Relaxed structures: P4/nmm PaAs2(001) on Aem2 Bi2TeO5(100)

3 cells of PaAs2(001) on 1 of Bi2TeO5(100), with [110] along [001]; the film is strained by −2.8% and −3.1% in the plane and +2.7% along its normal. The learned potential PET-MAD placed the film on the substrate, for up to three pairs of terminations. DFT then relaxed up to 6 Å on each side of the interface, with the rest of the substrate held and the rest of the film rigid, and the same atoms of each slab alone.

The interface (24 As, 16 Bi, 40 O, 12 Pa and 8 Te atoms), relaxed in r2SCAN+rVV10:
100
Lattice="5.4944 0 0 2.7472 8.2197 0 0 0 51.84" pbc="T T F"
O 1.599 2.393 6.789
O 7.108 5.812 6.792
Bi 5.737 4.11 7.373
Te 2.973 1.324 7.486
Te 2.977 6.899 7.484
O 4.063 2.601 8.328
O 4.079 5.635 8.33
O 2.122 0.672 9.018
O 7.615 7.555 9.011
O 6.392 4.103 9.31
Bi 2.832 4.109 10.35
Bi 5.724 1.394 10.475
Bi 5.723 6.827 10.476
O 1.771 2.643 11.527
O 7.265 5.577 11.527
O 1.351 0 11.736
O 4.098 0 11.736
O 4.518 2.643 11.945
O 4.518 5.577 11.945
Bi 2.979 1.397 12.999
Bi 2.979 6.823 12.999
Bi 5.573 4.11 13.124
O 3.633 4.11 14.145
O 4.872 0.735 14.467
O 4.872 7.485 14.467
O 1.323 2.611 15.148
O 6.817 5.608 15.148
Te 5.772 1.31 15.992
Te 5.772 6.91 15.992
Bi 2.903 4.11 16.074
O 4.426 2.386 16.739
O 4.426 5.833 16.739
O 1.679 2.386 18.254
O 7.174 5.833 18.254
Bi 5.65 4.11 18.919
Te 3.025 1.31 19.001
Te 3.025 6.91 19.001
O 4.07 2.611 19.846
O 4.07 5.608 19.846
O 2.125 0.735 20.526
O 7.62 7.485 20.526
O 6.38 4.11 20.848
Bi 2.825 4.11 21.869
Bi 5.727 1.397 21.994
Bi 5.727 6.823 21.994
O 1.771 2.643 23.048
O 7.265 5.577 23.048
O 1.351 0 23.257
O 4.098 0 23.257
O 4.487 2.643 23.519
O 4.528 5.634 23.462
Bi 2.876 1.343 24.422
Bi 2.97 6.681 24.567
Bi 5.402 4.121 24.786
O 3.403 4.619 25.497
O 4.641 7.445 26.252
O 1.706 2.317 26.538
O 4.557 2.66 26.756
O 6.556 5.51 26.817
Bi 2.853 4.102 27.521
Te 5.861 1.691 27.713
Te 5.652 6.893 27.741
O 4.302 5.834 28.611
O 1.029 3.031 28.906
As 1.346 0.233 30.435
As 3.997 2.875 30.36
As 6.894 5.775 30.383
Pa 4.122 5.697 30.984
Pa 1.283 2.979 31.114
Pa 4.08 0.232 31.345
As 2.712 4.36 33.448
As 5.424 4.362 33.449
As 2.673 1.65 33.494
As 5.469 1.647 33.499
As 2.747 7.002 33.471
As 5.414 7.007 33.474
Pa 1.329 0.227 35.772
Pa 4.076 2.967 35.772
Pa 6.823 5.707 35.772
As 4.078 0.228 36.528
As 1.331 2.968 36.528
As 4.078 5.708 36.528
As 1.33 0.227 38.744
As 4.077 2.967 38.744
As 6.825 5.707 38.744
Pa 4.077 0.225 39.498
Pa 1.329 2.965 39.498
Pa 4.077 5.705 39.498
As 2.698 1.585 41.809
As 5.445 1.591 41.807
As 2.698 4.331 41.807
As 5.445 4.325 41.809
As 2.698 7.065 41.809
As 5.445 7.071 41.807
Pa 1.326 0.23 44.116
Pa 4.073 2.97 44.116
Pa 6.821 5.71 44.116
As 4.074 0.23 44.934
As 1.327 2.97 44.934
As 4.074 5.71 44.934

The strained slab of P4/nmm PaAs2(001) alone (24 As and 12 Pa atoms), relaxed in r2SCAN+rVV10:
36
Lattice="5.4944 0 0 2.7472 8.2197 0 0 0 28" pbc="T T F"
As 1.357 0.232 6.711
As 4.104 2.972 6.711
As 6.851 5.712 6.711
Pa 4.103 0.232 7.576
Pa 1.356 2.972 7.576
Pa 4.103 5.712 7.576
As 2.73 1.603 9.837
As 5.478 1.603 9.837
As 2.73 4.343 9.837
As 5.477 4.343 9.837
As 2.73 7.083 9.837
As 5.478 7.083 9.837
Pa 1.357 0.232 12.137
Pa 4.104 2.972 12.137
Pa 6.851 5.712 12.137
As 4.106 0.234 12.892
As 1.359 2.974 12.892
As 4.106 5.713 12.892
As 1.358 0.233 15.109
As 4.105 2.973 15.109
As 6.853 5.713 15.109
Pa 4.105 0.231 15.863
Pa 1.357 2.97 15.863
Pa 4.105 5.71 15.863
As 2.726 1.591 18.173
As 5.473 1.597 18.172
As 2.726 4.337 18.172
As 5.473 4.331 18.173
As 2.726 7.071 18.173
As 5.473 7.077 18.172
Pa 1.354 0.235 20.48
Pa 4.101 2.975 20.48
Pa 6.849 5.715 20.48
As 4.102 0.235 21.299
As 1.355 2.975 21.299
As 4.102 5.715 21.299
